Relaxed structures from a DFT study of Sb on Si's site next to interstitial N in Si (Fd-3m)

They can include metastable forms, forms that only their symmetry keeps from distorting, and reference structures, such as a clean host or a free molecule. Many lattices were held, and may come from another functional. Learned potentials proposed many of the starting structures, and made any amorphous part.

A supercell with the defect (1 N, 1 Sb and 63 Si atoms), relaxed in r2SCAN:
65
Lattice="10.8884 0 0 0 0 10.8885 0 -10.8885 0" pbc="T T T"
Si 0.628 -10.274 0.74
Si 8.839 -7.491 0.677
Si 3.466 -7.431 0.721
Si 0.686 -4.75 0.678
Si 6.13 -4.739 0.664
Si 8.818 -2.038 0.659
Si 6.203 -10.157 0.839
Si 3.343 -2.114 0.851
Si 10.21 -8.841 2.046
Si 2.035 -6.129 2.043
Si 7.48 -6.118 2.022
Si 10.195 -3.391 2.018
Si 4.765 -8.825 2.096
Si 4.78 -3.458 2.104
Si 2.01 -0.696 2.118
Si 7.546 -0.696 2.108
Si 3.401 -10.213 3.434
Si 8.892 -10.206 3.439
Si 0.689 -7.499 3.413
Si 6.119 -7.467 3.407
Si 3.395 -4.811 3.429
Si 8.857 -4.774 3.38
Si 6.142 -2.06 3.424
Si 0.642 -2.044 3.416
Si 7.496 -8.831 4.727
Si 2.025 -3.413 4.724
Si 2.043 -8.855 4.79
Si 4.747 -6.179 4.778
Si 10.214 -6.125 4.756
Si 7.514 -3.426 4.757
Si 4.783 -0.688 4.768
Si 10.257 -0.666 4.792
Si 6.178 -10.203 6.088
Si 8.838 -7.49 6.103
Si 0.69 -4.76 6.111
Si 6.15 -4.845 6.067
Si 3.405 -2.096 6.075
Si 8.919 -2.067 6.079
Si 0.719 -10.216 6.18
Si 3.396 -7.526 6.174
Si 4.78 -3.507 7.362
Si 7.596 -0.689 7.376
Si 4.817 -8.869 7.482
Si 10.178 -8.836 7.47
Si 2.041 -6.099 7.479
Si 7.495 -6.138 7.49
Si 10.228 -3.41 7.49
Si 2.089 -0.744 7.476
Si 6.155 -2.075 8.556
Si 3.777 -10.573 8.701
Si 8.848 -10.224 8.843
Si 0.485 -7.298 8.767
Si 3.423 -4.756 8.84
Si 8.768 -4.684 8.845
Si 6.136 -7.502 8.857
Si 0.703 -2.052 8.857
N 4.988 -0.939 9.081
Sb 2.06 -8.864 10.005
Si 7.484 -8.87 10.215
Si 4.79 -6.11 10.194
Si 10.111 -6.021 10.226
Si 2.073 -3.393 10.22
Si 7.386 -3.302 10.162
Si 10.204 -0.698 10.199
Si 4.552 -0.474 10.687

A supercell with the defect (1 N, 1 Sb and 63 Si atoms), relaxed in HSE06:
65
Lattice="10.8884 0 0 0 0 10.8885 0 -10.8885 0" pbc="T T T"
Si 0.633 -10.269 0.734
Si 8.838 -7.491 0.678
Si 3.461 -7.432 0.719
Si 0.686 -4.749 0.679
Si 6.128 -4.74 0.665
Si 8.818 -2.038 0.659
Si 6.202 -10.155 0.839
Si 3.34 -2.113 0.851
Si 10.211 -8.841 2.045
Si 2.034 -6.128 2.043
Si 7.479 -6.117 2.023
Si 10.196 -3.389 2.019
Si 4.764 -8.823 2.095
Si 4.779 -3.457 2.104
Si 2.009 -0.693 2.116
Si 7.545 -0.695 2.107
Si 3.403 -10.214 3.434
Si 8.893 -10.206 3.439
Si 0.689 -7.499 3.413
Si 6.118 -7.467 3.407
Si 3.395 -4.812 3.43
Si 8.857 -4.774 3.38
Si 6.141 -2.06 3.424
Si 0.642 -2.041 3.417
Si 7.496 -8.832 4.726
Si 2.026 -3.412 4.723
Si 2.044 -8.855 4.789
Si 4.746 -6.18 4.779
Si 10.215 -6.125 4.755
Si 7.514 -3.425 4.757
Si 4.783 -0.688 4.77
Si 10.258 -0.664 4.793
Si 6.179 -10.203 6.089
Si 8.838 -7.491 6.103
Si 0.69 -4.76 6.11
Si 6.15 -4.847 6.066
Si 3.404 -2.096 6.077
Si 8.92 -2.067 6.078
Si 0.72 -10.214 6.181
Si 3.395 -7.529 6.176
Si 4.78 -3.508 7.361
Si 7.596 -0.69 7.376
Si 4.816 -8.872 7.485
Si 10.18 -8.835 7.471
Si 2.04 -6.1 7.48
Si 7.495 -6.14 7.488
Si 10.229 -3.41 7.49
Si 2.089 -0.744 7.478
Si 6.157 -2.078 8.555
Si 3.785 -10.585 8.699
Si 8.848 -10.223 8.843
Si 0.485 -7.297 8.772
Si 3.422 -4.757 8.84
Si 8.768 -4.686 8.843
Si 6.135 -7.502 8.858
Si 0.701 -2.052 8.858
N 4.99 -0.948 9.083
Sb 2.059 -8.859 10
Si 7.485 -8.869 10.215
Si 4.788 -6.11 10.195
Si 10.109 -6.018 10.229
Si 2.073 -3.393 10.219
Si 7.388 -3.304 10.162
Si 10.204 -0.696 10.2
Si 4.551 -0.475 10.683

A supercell with the defect (1 N, 1 Sb and 63 Si atoms), relaxed in PBEsol:
65
Lattice="10.8884 0 0 0 0 10.8885 0 -10.8885 0" pbc="T T T"
Si 0.641 -10.276 0.736
Si 8.843 -7.497 0.678
Si 3.468 -7.441 0.711
Si 0.69 -4.75 0.68
Si 6.137 -4.745 0.665
Si 8.82 -2.04 0.655
Si 6.222 -10.157 0.847
Si 3.34 -2.129 0.86
Si 10.217 -8.845 2.041
Si 2.037 -6.138 2.037
Si 7.484 -6.124 2.023
Si 10.194 -3.392 2.016
Si 4.764 -8.83 2.09
Si 4.787 -3.469 2.107
Si 2.011 -0.7 2.122
Si 7.558 -0.704 2.115
Si 3.403 -10.216 3.433
Si 8.898 -10.203 3.443
Si 0.687 -7.499 3.411
Si 6.11 -7.465 3.403
Si 3.39 -4.816 3.427
Si 8.857 -4.774 3.38
Si 6.14 -2.059 3.425
Si 0.63 -2.039 3.417
Si 7.492 -8.828 4.72
Si 2.019 -3.411 4.715
Si 2.042 -8.855 4.785
Si 4.743 -6.179 4.781
Si 10.215 -6.123 4.756
Si 7.514 -3.424 4.758
Si 4.783 -0.685 4.772
Si 10.256 -0.658 4.802
Si 6.182 -10.202 6.089
Si 8.836 -7.49 6.098
Si 0.695 -4.762 6.112
Si 6.153 -4.846 6.067
Si 3.402 -2.097 6.07
Si 8.919 -2.071 6.082
Si 0.723 -10.212 6.185
Si 3.391 -7.528 6.173
Si 4.775 -3.507 7.359
Si 7.597 -0.687 7.379
Si 4.819 -8.861 7.477
Si 10.175 -8.834 7.468
Si 2.043 -6.103 7.483
Si 7.499 -6.138 7.49
Si 10.231 -3.414 7.492
Si 2.088 -0.747 7.472
Si 6.148 -2.072 8.559
Si 3.778 -10.568 8.686
Si 8.851 -10.223 8.844
Si 0.472 -7.29 8.766
Si 3.424 -4.756 8.841
Si 8.761 -4.676 8.847
Si 6.137 -7.499 8.857
Si 0.701 -2.051 8.858
N 4.978 -0.93 9.099
Sb 2.068 -8.873 9.981
Si 7.486 -8.869 10.212
Si 4.791 -6.108 10.193
Si 10.103 -6.011 10.233
Si 2.073 -3.394 10.217
Si 7.377 -3.294 10.162
Si 10.206 -0.696 10.199
Si 4.538 -0.46 10.716

A supercell with the defect (1 N, 1 Sb and 63 Si atoms), relaxed in RPBE:
65
Lattice="10.8884 0 0 0 0 10.8885 0 -10.8885 0" pbc="T T T"
Si 0.634 -10.275 0.738
Si 8.84 -7.494 0.677
Si 3.469 -7.435 0.718
Si 0.689 -4.749 0.679
Si 6.134 -4.741 0.664
Si 8.82 -2.04 0.656
Si 6.215 -10.154 0.846
Si 3.339 -2.121 0.858
Si 10.213 -8.842 2.042
Si 2.034 -6.134 2.039
Si 7.481 -6.12 2.022
Si 10.195 -3.391 2.017
Si 4.764 -8.826 2.095
Si 4.784 -3.463 2.105
Si 2.008 -0.698 2.122
Si 7.552 -0.701 2.111
Si 3.402 -10.215 3.434
Si 8.896 -10.205 3.439
Si 0.688 -7.499 3.412
Si 6.115 -7.465 3.406
Si 3.393 -4.814 3.427
Si 8.858 -4.775 3.379
Si 6.141 -2.06 3.425
Si 0.635 -2.043 3.418
Si 7.495 -8.831 4.721
Si 2.022 -3.413 4.72
Si 2.042 -8.855 4.787
Si 4.744 -6.179 4.78
Si 10.215 -6.124 4.756
Si 7.514 -3.426 4.757
Si 4.783 -0.687 4.771
Si 10.256 -0.662 4.797
Si 6.18 -10.202 6.088
Si 8.836 -7.491 6.098
Si 0.692 -4.762 6.111
Si 6.152 -4.847 6.066
Si 3.403 -2.097 6.073
Si 8.92 -2.071 6.08
Si 0.719 -10.213 6.182
Si 3.391 -7.526 6.173
Si 4.778 -3.509 7.36
Si 7.598 -0.687 7.377
Si 4.817 -8.862 7.478
Si 10.175 -8.835 7.469
Si 2.042 -6.101 7.481
Si 7.498 -6.14 7.489
Si 10.23 -3.413 7.492
Si 2.086 -0.745 7.472
Si 6.16 -2.08 8.558
Si 3.776 -10.568 8.69
Si 8.85 -10.223 8.844
Si 0.475 -7.291 8.765
Si 3.424 -4.756 8.841
Si 8.767 -4.683 8.845
Si 6.137 -7.5 8.857
Si 0.702 -2.051 8.858
N 4.986 -0.936 9.094
Sb 2.069 -8.872 9.986
Si 7.485 -8.87 10.213
Si 4.791 -6.108 10.194
Si 10.107 -6.015 10.232
Si 2.074 -3.393 10.219
Si 7.386 -3.303 10.162
Si 10.205 -0.698 10.199
Si 4.537 -0.457 10.71
